Relaxed crystal structures

Y4Te4S (I4/m), relaxed in r2SCAN:
{"group": "I4/m", "cell": {"a": 9.38, "c": 6.165}, "sites": [["S", "2a", 0, 0, 0], ["Y", "8h", 0.2774, 0.0916, 0], ["Te", "8h", 0.2091, 0.4102, 0]]}

Sc4Te5 (I4/m), relaxed in r2SCAN:
{"group": "I4/m", "cell": {"a": 9.222, "c": 5.872}, "sites": [["Te", "2a", 0, 0, 0], ["Sc", "8h", 0.2974, 0.0984, 0], ["Te", "8h", 0.2035, 0.4026, 0]]}

Lu4Te5 (I4/m), relaxed in r2SCAN:
{"group": "I4/m", "cell": {"a": 9.457, "c": 6.021}, "sites": [["Te", "2a", 0, 0, 0], ["Lu", "8h", 0.2985, 0.0976, 0], ["Te", "8h", 0.2062, 0.4031, 0]]}

Y4Te4I (I4/m), relaxed in r2SCAN:
{"group": "I4/m", "cell": {"a": 9.727, "c": 6.082}, "sites": [["I", "2a", 0, 0, 0], ["Y", "8h", 0.316, 0.0982, 0], ["Te", "8h", 0.2127, 0.3981, 0]]}

Y4SbTe4 (I4/m), relaxed in r2SCAN:
{"group": "I4/m", "cell": {"a": 9.712, "c": 6.209}, "sites": [["Sb", "2a", 0, 0, 0], ["Y", "8h", 0.2904, 0.0967, 0], ["Te", "8h", 0.2015, 0.4033, 0]]}

Th4Te5 (I4/m), relaxed in r2SCAN:
{"group": "I4/m", "cell": {"a": 9.825, "c": 6.259}, "sites": [["Te", "2a", 0, 0, 0], ["Th", "8h", 0.3118, 0.0878, 0], ["Te", "8h", 0.2279, 0.4003, 0]]}

Lu4Te5 (P-1), relaxed in r2SCAN:
{"group": "P-1", "cell": {"a": 7.346, "b": 8.479, "c": 9.498, "alpha": 103.03, "beta": 82.34, "gamma": 73.49}, "sites": [["Lu", "1e", 0.5, 0.5, 0], ["Lu", "1d", 0.5, 0, 0], ["Lu", "2i", 0.3013, 0.8985, 0.3963], ["Lu", "2i", 0.7019, 0.5995, 0.6038], ["Lu", "2i", 0.0966, 0.2997, 0.8006], ["Te", "2i", 0.1996, 0.8512, 0.0984], ["Te", "2i", 0.6076, 0.5439, 0.2988], ["Te", "2i", -0.002, 0.2488, 0.4942], ["Te", "2i", 0.3935, 0.9471, 0.7004], ["Te", "2i", 0.807, 0.6538, 0.8983]]}

Lu4Te5 (P63/mmc), relaxed in r2SCAN:
{"group": "P6_3/mmc", "cell": {"a": 4.294, "c": 35.15}, "sites": [["Te", "2b", 0, 0, 0.25], ["Lu", "4f", "1/3", "2/3", 0.2009], ["Te", "4f", "1/3", "2/3", 0.6508], ["Lu", "4e", 0, 0, 0.0954], ["Te", "4f", "1/3", "2/3", 0.0513]]}
